Relaxed structures: Ia-3 La2O3(110) on Pnma CaSnO3(001)

1 cell of La2O3(110) on 2 of CaSnO3(001), with [1-1-1] along [110]; the film is strained by +0.3% and −1.6% in the plane and +0.7% along its normal. The learned potential PET-MAD placed the film on the substrate, for up to three pairs of terminations. DFT then relaxed up to 6 Å on each side of the interface, with the rest of the substrate held and the rest of the film rigid, and the same atoms of each slab alone.

The interface (28 Ca, 40 La, 144 O and 28 Sn atoms), relaxed in r2SCAN+rVV10:
240
Lattice="5.6828 7.8854 0 -5.6828 7.8854 0 0 0 51.2" pbc="T T F"
O 1.857 3.865 6.633
O -3.827 7.962 6.632
O 1.856 7.962 6.632
O 1.857 11.75 6.633
O -0.336 5.914 6.847
O -0.336 13.799 6.847
Ca -2.715 5.916 7.113
Ca 2.968 5.916 7.113
Ca -2.748 9.859 7.382
Ca 2.935 9.859 7.382
O -0.369 1.972 7.643
Sn 0.146 4.022 7.577
Sn -5.537 7.805 7.575
Sn 0.145 7.805 7.575
O -0.369 9.857 7.643
Sn 0.146 11.907 7.577
O -1.683 4.301 8.56
O -1.681 7.527 8.56
O 4.001 7.527 8.56
O -1.683 12.187 8.56
O 1.009 4.285 9.372
O -4.673 7.541 9.371
O 1.01 7.541 9.371
O 1.009 12.17 9.372
O -3.115 9.856 9.654
O 2.567 9.856 9.654
Sn 2.828 3.944 10.246
Sn -2.854 7.883 10.246
Sn 2.829 7.883 10.246
Sn 2.828 11.829 10.246
Ca 0.265 1.972 10.341
Ca -0.347 5.914 10.26
Ca 0.265 9.857 10.341
Ca -0.347 13.8 10.26
O -2.631 5.915 10.82
O 3.052 5.915 10.82
O -1.179 3.503 11.373
O -1.178 8.325 11.372
O 4.504 8.325 11.372
O -1.179 11.388 11.373
O 1.7 3.517 11.94
O -3.983 8.311 11.94
O 1.7 8.311 11.94
O 1.7 11.403 11.94
O 0.218 5.914 12.457
O 0.218 13.799 12.457
Ca -2.535 9.857 12.95
Ca 3.147 9.857 12.95
Sn 0 0 13.027
Sn 0 3.943 13.027
Sn 0 7.885 13.027
Sn 0 11.828 13.027
Ca -3.148 5.914 13.104
Ca 2.535 5.914 13.104
O -0.218 1.971 13.597
O -0.218 9.857 13.597
O -1.7 4.368 14.114
O -1.7 7.46 14.114
O 3.982 7.46 14.114
O -1.7 12.253 14.114
O 1.141 4.368 14.695
O -4.542 7.46 14.695
O 1.141 7.46 14.695
O 1.141 12.253 14.695
O -3.059 9.857 15.212
O 2.624 9.857 15.212
Ca -0.306 5.914 15.705
Ca -0.306 13.799 15.705
Sn -2.841 3.943 15.782
Sn 2.841 3.943 15.782
Sn -2.841 7.885 15.782
Sn 2.841 7.885 15.782
Ca 0.306 1.971 15.859
Ca 0.306 9.857 15.859
O -2.624 5.914 16.352
O 3.059 5.914 16.352
O -1.141 3.517 16.869
O -1.141 8.311 16.869
O 4.542 8.311 16.869
O -1.141 11.403 16.869
O 1.7 3.517 17.45
O -3.983 8.311 17.45
O 1.7 8.311 17.45
O 1.7 11.403 17.45
O 0.218 5.914 17.967
O 0.218 13.799 17.967
Sn 0 0 18.537
Sn 0 3.943 18.537
Sn 0 7.885 18.537
Ca -2.535 9.857 18.46
Ca 3.147 9.857 18.46
Sn 0 11.828 18.537
Ca -3.148 5.914 18.614
Ca 2.535 5.914 18.614
O -0.218 1.971 19.107
O -0.218 9.857 19.107
O -1.7 4.368 19.624
O -1.7 7.46 19.624
O 3.982 7.46 19.624
O -1.7 12.253 19.624
O 1.147 4.341 20.224
O 1.177 7.422 20.154
O -4.539 7.479 20.237
O 1.164 12.279 20.186
O -3.027 9.86 20.737
O 2.618 9.868 20.745
Ca -0.299 5.922 21.191
Ca -0.306 13.78 21.232
Sn -2.856 3.962 21.288
Sn -2.819 7.894 21.323
Sn 2.838 7.878 21.254
Ca 0.292 9.88 21.348
Sn -2.812 11.828 21.323
Ca 0.341 1.979 21.364
O -2.625 5.899 21.912
O 3.043 5.935 21.881
O -0.97 8.106 22.143
O -0.985 11.604 22.203
O -1.144 3.535 22.335
O 4.582 8.235 22.325
O 1.7 8.315 22.928
O 1.75 3.539 22.988
O 1.704 11.402 23.038
O -3.821 8.309 23.056
O 0.282 5.897 23.588
O 0.355 13.78 23.626
Ca 3.193 9.824 23.822
Sn -0.115 7.907 23.93
Sn 0.019 3.949 23.987
Sn -5.576 7.855 23.973
Sn -0.103 11.803 24.028
Ca 2.586 6.232 24.133
Ca -3.042 5.727 24.196
O -0.051 1.958 24.259
O -0.612 9.85 24.365
Ca -2.984 10.145 24.69
O -1.795 12.377 25.028
O -1.646 4.063 25.192
O -1.656 7.336 25.207
O 4.079 7.78 25.155
O 1.101 7.746 25.594
O -4.692 7.747 25.918
O 0.838 11.899 25.948
O 1.017 3.887 25.958
La -0.316 5.935 26.509
La -0.473 1.884 26.58
La -0.637 13.827 26.558
La -0.167 9.561 26.739
O -2.37 9.885 27.088
La -3.246 7.796 27.953
O -2.003 5.69 28.072
O -0.19 7.623 28.11
O 3.505 9.863 28.069
O 3.267 5.967 28.162
La 2.179 11.886 28.224
La 2.296 3.744 28.308
O 0.823 1.731 28.48
O 0.706 13.872 28.517
La 2.122 7.998 28.707
O 0.721 10.213 28.824
O 0.752 4.231 30.122
La -0.708 2.222 30.207
O -2.425 7.999 30.211
O -1.926 11.635 30.182
La -0.97 6.001 30.278
La -0.893 13.789 30.354
O -2.338 3.923 30.462
O 3.755 8.038 30.468
La -0.642 9.622 30.621
O 0.767 7.566 30.671
La 2.192 3.784 32.146
O 0.76 13.896 32.078
O 0.612 1.856 32.168
O 1.036 10.05 32.3
La -3.468 7.936 32.384
La 2.215 7.933 32.384
O 3.396 5.814 32.467
O -1.867 6.127 32.602
La 2.235 12.087 32.623
O -2.012 9.854 32.689
O 0.654 7.729 34.242
La -0.624 14.056 34.164
O 1.068 4.097 34.258
O 3.672 8.229 34.319
La -0.299 2.013 34.404
La -0.319 9.901 34.4
O -2.006 3.691 34.482
O -4.617 7.833 34.548
La -0.632 5.752 34.64
O 0.654 12.081 34.562
O -2.012 9.962 36.114
O 3.82 5.803 36.202
La 2.226 7.721 36.178
O -2.287 6.111 36.338
La 2.213 3.992 36.42
La 2.214 11.882 36.419
O 1.041 9.762 36.502
O 0.608 2.18 36.634
O 0.759 5.907 36.723
La -3.48 8.15 36.659
La -0.622 10.118 38.196
O -1.906 3.787 38.275
O 3.363 8.031 38.291
La -0.934 5.969 38.437
O 0.754 12.179 38.355
La -0.958 13.855 38.435
O -4.928 7.636 38.518
O -1.909 8.142 38.597
O -2.316 11.773 38.581
La -0.63 1.812 38.674
O 0.771 5.989 40.125
O 0.622 9.739 40.204
La 2.194 11.665 40.204
O 1.028 2.169 40.385
La -3.492 7.926 40.428
La 2.225 7.943 40.432
O -2.308 5.812 40.499
La 2.227 4.203 40.645
O 3.814 6.121 40.676
O 3.688 9.853 40.742
La -0.672 6.156 42.209
O -5.018 7.722 42.334
O -2.027 8.207 42.323
O 0.996 11.989 42.28
La -0.359 9.91 42.423
La -0.33 2.001 42.538
O 1.045 7.862 42.572
O -2.073 11.605 42.623
O 0.69 4.204 42.666
La -0.709 13.707 42.832
O 3.514 9.821 43.99
O -1.963 5.717 44.062
La -3.48 7.643 44.154
La 2.128 11.893 44.311
O 1.339 1.904 44.432
La 2.174 3.977 44.355
O 3.099 6.12 44.36
O 0.599 10.005 44.545
La 2.086 8.222 44.573
O 0.812 13.767 44.611

The strained slab of Ia-3 La2O3(110) alone (40 La and 60 O atoms), relaxed in r2SCAN+rVV10:
100
Lattice="5.6828 7.8854 0 -5.6828 7.8854 0 0 0 32" pbc="T T F"
La -0.6 6.233 6.802
O -5.276 7.785 6.882
O 1.091 11.896 6.86
La -0.3 2.016 7.039
O -1.867 8.172 6.965
La -0.238 9.897 7.018
O 0.469 4.181 7.101
O 0.976 7.705 7.215
La -0.525 13.544 7.226
O -1.788 11.511 7.324
La -3.451 7.746 8.589
O 3.7 9.934 8.569
O -1.835 5.811 8.689
La 2.218 4.049 8.842
O 1.003 1.91 8.937
O 3.447 6.114 8.856
La 2.243 11.861 8.909
La 2.229 8.11 9.186
O 0.654 10.041 9.177
O 0.768 13.747 9.194
La -0.602 2.244 10.733
O -2.353 8.042 10.77
O -1.919 11.675 10.79
O 0.743 4.292 10.873
La -0.958 5.973 10.948
O 0.758 7.621 11.039
La -0.929 13.829 10.952
O -2.289 3.873 11.098
O 3.804 8.142 11.119
La -0.643 9.696 11.177
O 0.619 1.859 12.742
La 2.2 3.786 12.721
O 0.767 13.898 12.652
O 1.044 10.053 12.875
O 3.404 5.816 13.041
La -3.461 7.938 12.958
La 2.222 7.935 12.959
O -1.859 6.129 13.177
La 2.242 12.089 13.198
O -2.005 9.857 13.264
La -0.616 14.059 14.738
O 1.076 4.099 14.833
O 0.661 7.731 14.816
O 3.679 8.231 14.893
La -0.292 2.015 14.979
La -0.312 9.903 14.975
O -1.999 3.693 15.057
O -4.61 7.835 15.123
O 0.661 12.084 15.136
La -0.624 5.754 15.215
O -2.005 9.964 16.689
O 3.827 5.805 16.777
La 2.234 7.723 16.752
O -2.279 6.114 16.912
La 2.22 3.994 16.995
La 2.222 11.884 16.994
O 1.049 9.764 17.077
O 0.616 2.182 17.208
La -3.473 8.152 17.234
O 0.767 5.909 17.297
O -1.899 3.789 18.849
La -0.614 10.12 18.771
O 3.37 8.034 18.866
O 0.762 12.181 18.93
La -0.926 5.972 19.011
La -0.951 13.857 19.009
O -4.921 7.638 19.092
La -0.622 1.814 19.248
O -1.901 8.144 19.171
O -2.309 11.775 19.155
O 0.778 5.991 20.699
O 0.63 9.741 20.779
La 2.202 11.668 20.778
O 1.035 2.171 20.959
La -3.485 7.928 21.003
La 2.232 7.945 21.006
O -2.3 5.814 21.073
La 2.234 4.205 21.219
O 3.822 6.124 21.251
O 3.695 9.855 21.316
La -0.665 6.158 22.784
O -5.011 7.724 22.908
O -2.019 8.209 22.898
O 1.003 11.991 22.855
La -0.351 9.912 22.998
La -0.322 2.004 23.112
O 1.053 7.864 23.147
O 0.698 4.207 23.241
O -2.065 11.607 23.197
La -0.701 13.709 23.406
O -1.956 5.719 24.637
O 3.522 9.824 24.564
La -3.472 7.645 24.729
La 2.182 3.979 24.93
O 3.106 6.122 24.934
La 2.135 11.895 24.886
O 1.347 1.906 25.007
La 2.093 8.225 25.148
O 0.607 10.007 25.119
O 0.82 13.769 25.185

The interface (28 Ca, 40 La, 144 O and 28 Sn atoms), relaxed in r2SCAN+rVV10:
240
Lattice="5.6828 7.8854 0 -5.6828 7.8854 0 0 0 51.84" pbc="T T F"
O 1.857 3.865 6.796
O -3.827 7.962 6.795
O 1.856 7.962 6.795
O 1.857 11.75 6.796
O -0.336 5.914 7.01
O -0.336 13.799 7.01
Ca -2.715 5.916 7.276
Ca 2.968 5.916 7.276
Ca -2.748 9.859 7.545
Ca 2.935 9.859 7.545
Sn 0.146 4.022 7.739
Sn -5.537 7.805 7.737
Sn 0.145 7.805 7.737
Sn 0.146 11.907 7.739
O -0.369 1.972 7.806
O -0.369 9.857 7.806
O -1.683 4.301 8.723
O -1.681 7.527 8.723
O 4.001 7.527 8.723
O -1.683 12.187 8.723
O 1.009 4.285 9.535
O -4.673 7.541 9.534
O 1.01 7.541 9.534
O 1.009 12.17 9.535
O -3.115 9.856 9.816
O 2.567 9.856 9.816
Sn 2.828 3.944 10.409
Ca -0.347 5.914 10.422
Sn -2.854 7.883 10.409
Sn 2.829 7.883 10.409
Sn 2.828 11.829 10.409
Ca -0.347 13.8 10.422
Ca 0.265 1.972 10.504
Ca 0.265 9.857 10.504
O -2.631 5.915 10.983
O 3.052 5.915 10.983
O -1.179 3.503 11.536
O -1.178 8.325 11.535
O 4.504 8.325 11.535
O -1.179 11.388 11.536
O 1.7 3.517 12.103
O -3.983 8.311 12.103
O 1.7 8.311 12.103
O 1.7 11.403 12.103
O 0.218 5.914 12.62
O 0.218 13.799 12.62
Ca -2.535 9.857 13.112
Ca 3.147 9.857 13.112
Sn 0 0 13.19
Sn 0 3.943 13.19
Sn 0 7.885 13.19
Sn 0 11.828 13.19
Ca -3.148 5.914 13.267
Ca 2.535 5.914 13.267
O -0.218 1.971 13.759
O -0.218 9.857 13.759
O -1.7 4.368 14.277
O -1.7 7.46 14.277
O 3.982 7.46 14.277
O -1.7 12.253 14.277
O 1.141 4.368 14.858
O -4.542 7.46 14.858
O 1.141 7.46 14.858
O 1.141 12.253 14.858
O -3.059 9.857 15.375
O 2.624 9.857 15.375
Sn -2.841 3.943 15.945
Sn 2.841 3.943 15.945
Ca -0.306 5.914 15.868
Sn -2.841 7.885 15.945
Sn 2.841 7.885 15.945
Ca -0.306 13.799 15.868
Ca 0.306 1.971 16.022
Ca 0.306 9.857 16.022
O -2.624 5.914 16.515
O 3.059 5.914 16.515
O -1.141 3.517 17.032
O -1.141 8.311 17.032
O 4.542 8.311 17.032
O -1.141 11.403 17.032
O 1.7 3.517 17.613
O -3.983 8.311 17.613
O 1.7 8.311 17.613
O 1.7 11.403 17.613
O 0.218 5.914 18.13
O 0.218 13.799 18.13
Ca -2.535 9.857 18.622
Ca 3.147 9.857 18.622
Sn 0 0 18.7
Sn 0 3.943 18.7
Sn 0 7.885 18.7
Sn 0 11.828 18.7
Ca -3.148 5.914 18.777
Ca 2.535 5.914 18.777
O -0.218 1.971 19.27
O -0.218 9.857 19.27
O -1.7 4.368 19.787
O -1.7 7.46 19.787
O 3.982 7.46 19.787
O -1.7 12.253 19.787
O 1.172 4.381 20.34
O -4.534 7.413 20.348
O 1.162 7.429 20.34
O 1.13 12.244 20.401
O -3.12 9.863 20.893
O 2.669 9.888 20.896
Ca -0.276 5.864 21.343
Sn -2.878 7.891 21.434
Sn 2.858 7.872 21.436
Ca 0.253 1.974 21.545
Sn -2.823 3.981 21.483
Ca 0.343 10.018 21.49
Sn -2.835 11.82 21.454
Ca -0.289 13.81 21.485
O 3.047 5.886 22.047
O -2.59 5.967 22.081
O -1.026 3.695 22.388
O 4.613 8.197 22.424
O -1.173 8.483 22.422
O -1.168 11.408 22.664
O 1.659 8.42 22.967
O 1.649 3.527 23.148
O 1.673 11.466 23.137
O -4.032 8.253 23.164
O 0.382 6.005 23.768
O 0.241 13.761 23.801
Sn -0.018 7.962 23.95
Ca -2.648 9.841 24.072
Sn -0.109 3.983 24.196
Sn 5.522 7.881 24.25
Ca 2.663 5.45 24.334
Ca 2.834 9.867 24.271
Ca -3.187 6.105 24.353
Sn 0.052 11.811 24.424
O -0.515 1.994 24.604
O 0.463 9.73 24.889
O -1.837 4.409 25.125
O 3.77 7.267 25.08
O -1.568 7.813 25.182
O -1.746 11.618 25.395
O 0.918 4.242 26.007
O -4.841 7.849 26.082
O 0.771 12.234 26.326
La -0.74 5.956 26.812
La -0.694 2.302 27.048
La -0.728 9.89 27.052
La -0.771 14.183 27.061
O 3.812 8.443 27.651
O -1.475 7.836 27.94
O -1.614 4.241 28.016
O 0.681 6.186 28.678
La -3.553 8.246 28.69
O 0.901 9.92 28.679
O -2.144 10.439 28.813
La 1.885 12.05 28.833
La 1.847 4.193 28.864
O 0.826 14.177 28.915
O 0.585 2.117 28.999
O 3.566 5.795 28.982
La 2.2 7.915 29.176
O -2.248 4.212 30.708
O -2.438 7.961 30.729
La -0.744 9.858 30.683
La -0.789 6.132 30.751
O 3.829 8.25 30.901
O 0.458 11.895 30.928
La -0.702 14.012 30.912
La -0.713 2.434 31.142
O 0.873 4.352 31.067
O 0.687 8.038 31.192
La 2.107 12.264 32.682
O 3.391 5.934 32.76
O -1.878 10.178 32.776
O 0.731 14.325 32.841
La -3.24 8.116 32.92
La 2.419 8.116 32.922
O 0.731 1.897 33.003
O -1.882 6.034 33.066
O 3.394 10.289 33.082
La 2.115 3.958 33.159
O 0.725 8.157 34.632
O 0.873 11.888 34.722
La -0.707 13.816 34.7
La -0.73 2.194 34.938
O 0.449 4.311 34.855
La -0.73 10.082 34.938
O 3.771 7.96 35.021
La -0.75 6.348 35.177
O -2.331 8.274 35.157
O -2.186 12.001 35.243
La 2.109 8.318 36.718
O 0.831 1.99 36.796
O 0.417 14.128 36.812
O 3.496 10.375 36.873
La 1.804 4.162 36.954
O -2.192 5.837 37.037
La 1.784 12.045 36.958
O 0.831 6.342 37.116
O 0.42 9.979 37.103
La -3.566 7.898 37.194
La -0.741 1.982 38.732
O -2.185 12.108 38.669
O 3.348 7.949 38.757
O -1.911 8.258 38.892
La -0.729 6.143 38.974
La -0.728 14.023 38.974
O 0.444 4.023 39.057
La -0.718 10.296 39.214
O 0.877 12.212 39.188
O -4.957 8.054 39.277
La 2.133 4.375 40.744
O -2.311 5.933 40.807
O 3.776 10.204 40.818
O 0.734 6.454 40.877
La -3.272 8.132 40.969
La 2.437 8.109 40.965
O 0.743 9.787 41.043
O 3.837 6.038 41.148
O -2.272 10.287 41.142
La 2.093 11.842 41.178
O 0.839 4.038 42.722
La -0.735 5.975 42.731
O -4.957 8.212 42.71
La -0.751 2.216 42.99
O 0.498 12.162 42.977
O -1.968 7.955 43.061
La -0.723 10.019 43.072
O 3.33 8.267 43.214
La -0.741 14.21 43.31
O -2.212 4.144 43.364
O -2.372 10.444 44.596
O 0.511 6.371 44.679
La -3.673 8.418 44.689
O 1.032 9.897 44.836
La 1.755 4.179 44.858
O 3.389 5.907 44.943
La 1.803 12.067 44.896
O 0.394 2.182 45.033
O 1.099 14.173 45.033
La 2.099 7.851 45.117

The strained slab of Ia-3 La2O3(110) alone (40 La and 60 O atoms), relaxed in r2SCAN+rVV10:
100
Lattice="5.6828 7.8854 0 -5.6828 7.8854 0 0 0 32" pbc="T T F"
O 0.809 4.061 6.823
La -0.685 5.84 6.842
O -5.088 8.193 6.765
O 0.078 12.159 6.993
La -0.711 2.18 7.057
O -1.692 7.928 7.098
La -0.75 10.074 7.066
La -0.777 14.31 7.239
O 3.405 8.343 7.339
O -2.084 4.239 7.421
La -3.568 8.268 8.572
O 0.375 6.202 8.824
O 0.743 9.861 8.751
O -2.197 10.345 8.793
La 1.731 12.059 8.87
La 1.764 4.16 8.962
O 0.408 2.09 9.103
O 3.446 5.86 9.081
O 0.759 14.232 9.063
La 2.094 7.898 9.199
O -2.264 4.209 10.671
O -2.4 7.943 10.74
La -0.808 9.85 10.752
O 3.726 8.255 10.913
La -0.808 6.123 10.976
O 0.388 11.896 11.031
La -0.769 14.027 10.983
La -0.768 2.41 11.211
O 0.811 4.325 11.2
O 0.651 8.071 11.287
La 2.051 12.252 12.749
O 3.335 5.922 12.827
O -1.934 10.166 12.844
O 0.674 14.313 12.908
La -3.296 8.104 12.988
La 2.363 8.104 12.99
O 0.674 1.886 13.07
O -1.938 6.023 13.134
O 3.338 10.277 13.149
La 2.059 3.947 13.227
O 0.669 8.146 14.699
O 0.817 11.877 14.79
La -0.764 13.804 14.768
O 0.393 4.3 14.922
La -0.786 2.182 15.006
La -0.786 10.071 15.006
O 3.715 7.949 15.089
La -0.806 6.336 15.245
O -2.387 8.262 15.224
O -2.242 11.989 15.311
La 2.052 8.306 16.786
O 0.775 1.978 16.863
O 3.44 10.363 16.941
O 0.361 14.117 16.88
La 1.748 4.151 17.022
La 1.728 12.033 17.026
O -2.248 5.826 17.104
O 0.775 6.331 17.183
O 0.363 9.968 17.17
La -3.622 7.887 17.262
O -2.242 12.097 18.736
La -0.798 1.97 18.799
O 3.292 7.938 18.824
La -0.786 6.132 19.041
O -1.967 8.246 18.96
La -0.784 14.012 19.042
O 0.388 4.011 19.124
O -5.013 8.042 19.345
La -0.774 10.285 19.281
O 0.821 12.2 19.256
La 2.077 4.363 20.812
O -2.367 5.922 20.875
O 0.678 6.442 20.945
O 3.72 10.192 20.886
La -3.328 8.12 21.036
La 2.381 8.097 21.032
O 0.687 9.776 21.11
O 3.781 6.027 21.215
O -2.328 10.276 21.21
La 2.037 11.831 21.245
O 0.783 4.026 22.79
La -0.792 5.963 22.799
O -5.013 8.2 22.777
O 0.441 12.15 23.045
La -0.807 2.204 23.058
O -2.024 7.943 23.129
La -0.779 10.008 23.139
O 3.273 8.255 23.282
O -2.268 4.133 23.432
La -0.798 14.199 23.377
O 0.455 6.359 24.747
O -2.429 10.432 24.663
La -3.729 8.406 24.757
La 1.699 4.168 24.926
O 0.975 9.886 24.903
O 3.333 5.895 25.011
La 1.747 12.056 24.964
O 0.338 2.17 25.101
O 1.042 14.161 25.101
La 2.043 7.84 25.185
